Relaxed structures: F-43m ZnSe(110) on R-3m KHoS2(10-14)

3 cells of ZnSe(110) on 2 of KHoS2(10-14), with [1-10] along [1-210]; the film is strained by +1.7% and +0.2% in the plane and −0.7% along its normal. The learned potential PET-MAD placed the film on the substrate, for up to three pairs of terminations. DFT then relaxed up to 6 Å on each side of the interface, with the rest of the substrate held and the rest of the film rigid, and the same atoms of each slab alone.

The interface (14 Ho, 14 K, 28 S, 30 Se and 30 Zn atoms), relaxed in r2SCAN+rVV10:
116
Lattice="3.9996 0 0 0 17.2291 0 0 0 51.84" pbc="T T F"
K 0.006 6.004 6.66
S 2.002 8.479 6.656
K 0.006 14.619 6.66
S 2.002 17.094 6.656
Ho 0 1.606 7.043
S 2.002 3.525 7.01
Ho 0 10.221 7.043
S 2.002 12.139 7.01
S 0.001 1.724 9.691
S 0.001 10.339 9.691
Ho 1.999 3.644 9.76
K 2.002 7.886 9.763
Ho 1.999 12.259 9.76
K 2.002 16.501 9.763
S 0 5.494 9.939
S 0 14.109 9.939
S 2 3.63 12.54
S 2 12.245 12.54
K 0 1.187 12.723
Ho 0 5.494 12.723
K 0 9.801 12.723
Ho 0 14.109 12.723
S 2 7.358 12.907
S 2 15.973 12.907
S 0 5.487 15.463
S 0 14.101 15.463
K 2 3.044 15.647
Ho 2 7.351 15.647
K 2 11.658 15.647
Ho 2 15.966 15.647
S 0 0.601 15.831
S 0 9.215 15.831
S 2 7.344 18.387
S 2 15.958 18.387
Ho 0 0.593 18.571
K 0 4.901 18.571
Ho 0 9.208 18.571
K 0 13.515 18.571
S 2 2.458 18.755
S 2 11.072 18.755
S 0.001 0.588 21.28
S 0 9.214 21.349
Ho 2.001 2.407 21.458
K 2.002 6.721 21.522
Ho 2 11.097 21.545
K 1.999 15.473 21.547
S 0.001 4.336 21.718
S 0 12.967 21.726
S 2.002 2.258 24.089
S 2 11.173 24.334
Ho 0.002 4.027 24.404
K 3.992 8.5 24.36
Ho 0.001 13.034 24.433
S 2.002 14.98 24.614
K 0.003 0.16 25.018
S 2.002 5.767 25.11
Zn 2.003 15.07 27.014
Zn 2.003 4.477 27.123
Se 0.004 3.013 27.151
Se 0.003 13.762 27.301
Se 0.008 8.521 27.35
Zn 2.008 9.693 27.802
Se 2.006 17.022 28.81
Zn 0.006 1.315 28.964
Se 2.006 5.673 29.256
Zn 0.007 7.036 29.274
Se 2.005 11.388 29.438
Zn 0.005 12.751 29.451
Zn 2.004 15.794 31.026
Se 0.006 2.656 31.088
Zn 2.006 4.116 31.159
Se 0.006 8.48 31.243
Se 0.004 14.355 31.236
Zn 2.006 9.839 31.291
Zn 0.006 1.298 33.156
Se 2.005 5.617 33.156
Zn 0.006 7.041 33.156
Se 2.005 11.36 33.156
Zn 0.006 12.784 33.156
Se 2.005 17.103 33.156
Se 0.005 2.745 35.137
Zn 2.006 4.17 35.137
Se 0.005 8.488 35.137
Zn 2.006 9.913 35.137
Se 0.005 14.231 35.137
Zn 2.006 15.656 35.137
Zn 0.006 1.298 37.119
Se 2.005 5.617 37.118
Zn 0.006 7.041 37.119
Se 2.005 11.36 37.118
Zn 0.006 12.784 37.119
Se 2.005 17.103 37.118
Se 0.005 2.745 39.1
Zn 2.006 4.17 39.1
Se 0.005 8.488 39.1
Zn 2.006 9.913 39.1
Se 0.005 14.231 39.1
Zn 2.006 15.656 39.1
Zn 0.008 1.291 41.054
Se 2.006 5.598 41.094
Zn 0.008 7.034 41.054
Se 2.006 11.341 41.094
Zn 0.008 12.777 41.054
Se 2.006 17.085 41.094
Se 0.006 2.746 43.043
Se 0.006 8.489 43.043
Se 0.006 14.232 43.043
Zn 2.008 4.179 43.13
Zn 2.008 9.922 43.13
Zn 2.008 15.665 43.13
Zn 0.003 0.886 44.55
Zn 0.003 6.629 44.55
Zn 0.003 12.372 44.55
Se 2.004 5.498 45.175
Se 2.004 11.241 45.175
Se 2.004 16.984 45.175

The strained slab of F-43m ZnSe(110) alone (30 Se and 30 Zn atoms), relaxed in r2SCAN+rVV10:
60
Lattice="3.9996 0 0 0 17.2291 0 0 0 32" pbc="T T F"
Se 0.003 2.63 6.954
Se 0.004 8.373 6.953
Se 0.004 14.116 6.954
Zn 2.002 3.76 7.58
Zn 2.002 9.502 7.579
Zn 2.002 15.245 7.579
Zn 0.008 1.31 8.998
Zn 0.008 7.054 8.998
Zn 0.008 12.796 8.998
Se 2.006 5.621 9.087
Se 2.006 11.363 9.086
Se 2.006 17.106 9.086
Se 0.006 2.73 11.035
Se 0.005 8.473 11.035
Se 0.006 14.216 11.035
Zn 2.007 4.165 11.075
Zn 2.007 9.908 11.074
Zn 2.008 15.651 11.075
Zn 0.006 1.304 13.028
Se 2.005 5.622 13.028
Zn 0.006 7.047 13.028
Se 2.005 11.365 13.028
Zn 0.006 12.79 13.028
Se 2.005 17.108 13.028
Se 0.005 2.751 15.01
Zn 2.005 4.175 15.01
Se 0.005 8.494 15.01
Zn 2.005 9.918 15.01
Se 0.005 14.237 15.01
Zn 2.005 15.661 15.01
Zn 0.006 1.304 16.991
Se 2.005 5.622 16.991
Zn 0.006 7.047 16.991
Se 2.005 11.365 16.991
Zn 0.006 12.79 16.991
Se 2.005 17.108 16.991
Se 0.005 2.751 18.973
Zn 2.005 4.175 18.973
Se 0.005 8.494 18.973
Zn 2.005 9.918 18.973
Se 0.005 14.237 18.973
Zn 2.005 15.661 18.973
Zn 0.008 1.296 20.927
Zn 0.008 7.039 20.927
Zn 0.008 12.783 20.927
Se 2.006 5.604 20.967
Se 2.006 11.347 20.967
Se 2.006 17.09 20.967
Se 0.006 2.751 22.916
Se 0.006 8.494 22.916
Se 0.006 14.237 22.916
Zn 2.008 4.184 23.003
Zn 2.008 9.927 23.003
Zn 2.008 15.67 23.003
Zn 0.003 0.891 24.422
Zn 0.003 6.634 24.422
Zn 0.003 12.377 24.422
Se 2.004 5.503 25.047
Se 2.004 11.246 25.047
Se 2.004 16.989 25.047
